Relaxed surfaces of GeSe3Ca2 (Cm)

Miller indices refer to the conventional cell with roughly a = 7.3 Å, b = 12.5 Å, c = 4.2 Å, beta = 125.2°. A slab's termination, or an adsorbate's site, needn't be the most stable one. Unless it was free, the lattice is the bulk crystal's, which may come from another functional.

A (13-1) slab (10 Ca, 5 Ge and 15 Se atoms), relaxed in r2SCAN+rVV10 with the first 6 atoms held:
30
Lattice="5.8787 0 0 -2.8257 8.7993 0 0 0 26.9844" pbc="T T F"
Se 0.126 2.847 13.444
Ca -0.029 5.804 13.43
Se 2.898 5.793 13.376
Ca 2.949 8.728 13.421
Se -0.003 8.782 13.433
Ge 2.684 2.681 13.609
Se -0.098 2.785 7.539
Ca 2.851 2.778 7.647
Se 2.859 5.663 7.616
Se 0.233 8.703 7.555
Ca -0.063 5.788 7.656
Ge 5.598 0.081 7.797
Ge 2.789 5.588 10.265
Se 2.957 8.759 10.389
Ca -0.062 2.878 10.478
Se 2.87 2.9 10.54
Se 0.145 5.78 10.495
Ca 0.03 8.723 10.466
Ca 2.894 5.797 16.306
Ca -0.111 2.827 16.375
Se 2.816 2.777 16.369
Se -2.764 8.729 16.388
Se -0.059 5.751 16.495
Ge 2.679 0.019 16.658
Ge -0.282 5.589 19.081
Ca 2.789 2.926 19.248
Ca 2.875 8.701 19.21
Se 2.744 0.022 19.273
Se -0.159 2.898 19.333
Se 3.062 5.79 19.27

A (010) slab (12 Ca, 6 Ge and 18 Se atoms), relaxed in r2SCAN+rVV10:
36
Lattice="7.1458 0 0 2.4021 6.861 0 0 0 33.5871" pbc="T T F"
Se 6.833 4.905 7.55
Ge 4.888 3.526 7.892
Se 5.886 1.724 9.55
Ca 8.213 3.495 9.575
Se 3.577 5.064 9.572
Ca 6 6.694 9.578
Se 2.35 1.705 11.561
Ca 4.758 3.386 11.65
Ca 2.43 6.85 11.601
Se 7.165 5.136 11.725
Se 6.157 1.773 13.709
Ge 1.213 3.086 13.657
Se 3.773 5.224 13.717
Ge 5.983 6.536 13.727
Se 2.387 1.711 15.713
Se 7.158 5.149 15.708
Ca 4.798 3.412 15.77
Ca 2.431 6.843 15.776
Ca 1.23 3.412 17.811
Ca 5.999 6.843 17.818
Se 5.957 1.718 17.88
Se 3.589 5.142 17.874
Se 2.572 1.794 19.87
Ge 4.782 3.106 19.86
Se 7.358 5.204 19.879
Ge 2.414 6.517 19.93
Se 5.964 1.705 21.862
Ca 5.959 6.816 21.937
Ca 1.229 3.419 21.987
Se 3.551 5.136 22.026
Ca 7.012 0.064 24.013
Se 2.376 1.633 24.015
Ca 4.799 3.264 24.009
Se 7.087 5.155 24.037
Ge 3.687 0.096 25.695
Se 5.632 1.474 26.037

A (100) slab (10 Ca, 5 Ge and 15 Se atoms), relaxed in r2SCAN+rVV10 with the first 6 atoms held:
30
Lattice="4.1706 0 0 0 12.3781 0 0 0 27.152" pbc="T T F"
Ge 0.164 0 13.388
Se 1.956 2.023 13.559
Ca 4.071 4.12 13.572
Ca 4.071 8.258 13.572
Se 1.956 10.355 13.559
Se 2.009 6.189 13.764
Se 1.934 2.052 7.731
Se 1.934 10.327 7.731
Ca 4.053 4.108 7.839
Se 1.988 6.189 7.798
Ca 4.053 8.27 7.839
Ge 0.366 0 7.891
Se 4.121 0 10.574
Ca 1.992 2.093 10.636
Ge 2.175 6.189 10.639
Ca 1.992 10.285 10.636
Se 4.037 4.193 10.671
Se 4.037 8.185 10.671
Se 4.101 0 16.484
Ca 1.975 2.073 16.528
Se 4.017 4.181 16.479
Se 4.017 8.197 16.479
Ca 1.975 10.305 16.528
Ge 2.158 6.189 16.56
Ge 0.294 0 19.177
Ca 4.02 4.116 19.339
Ca 4.02 8.262 19.339
Se 1.893 2.042 19.405
Se 1.893 10.336 19.405
Se 1.953 6.189 19.467

A (110) slab (12 Ca, 6 Ge and 18 Se atoms), relaxed in r2SCAN+rVV10 with the first 18 atoms held:
36
Lattice="7.1463 0 0 -2.3717 7.997 0 0 0 30.9486" pbc="T T F"
Se 3.523 3.355 12.106
Se 2.337 7.353 12.106
Ge 2.376 0.534 12.82
Ge 1.191 4.532 12.82
Se 0.018 2.316 13.842
Se -1.167 6.314 13.842
Ca 4.77 3.749 14.753
Ca 3.584 7.748 14.753
Se 3.656 1.22 15.814
Se 2.47 5.218 15.814
Ca 1.186 2.686 16.528
Ca 0 6.685 16.528
Se -0.051 0.176 17.416
Se -1.237 4.174 17.416
Ge 4.763 1.353 18.129
Ge 3.577 5.351 18.129
Se 2.405 3.135 19.152
Se 1.219 7.133 19.152
Ge 5.501 3.915 7.982
Se 4.73 1.608 8.55
Se 3.561 5.362 8.554
Ca 2.408 2.932 9.535
Ca 1.315 7.007 9.493
Se -0.073 4.404 10.14
Se 1.286 0.381 10.435
Ca 5.969 1.871 11.204
Ca 4.759 5.879 11.209
Ca 1.183 0.522 20.136
Ca -0.028 4.547 20.138
Se 4.686 5.987 20.751
Se 6.119 2.012 21.255
Ca 3.614 3.499 21.725
Ca 2.36 7.393 21.781
Se 2.476 1.058 22.68
Se 1.29 4.826 22.715
Ge 0.528 2.5 23.331
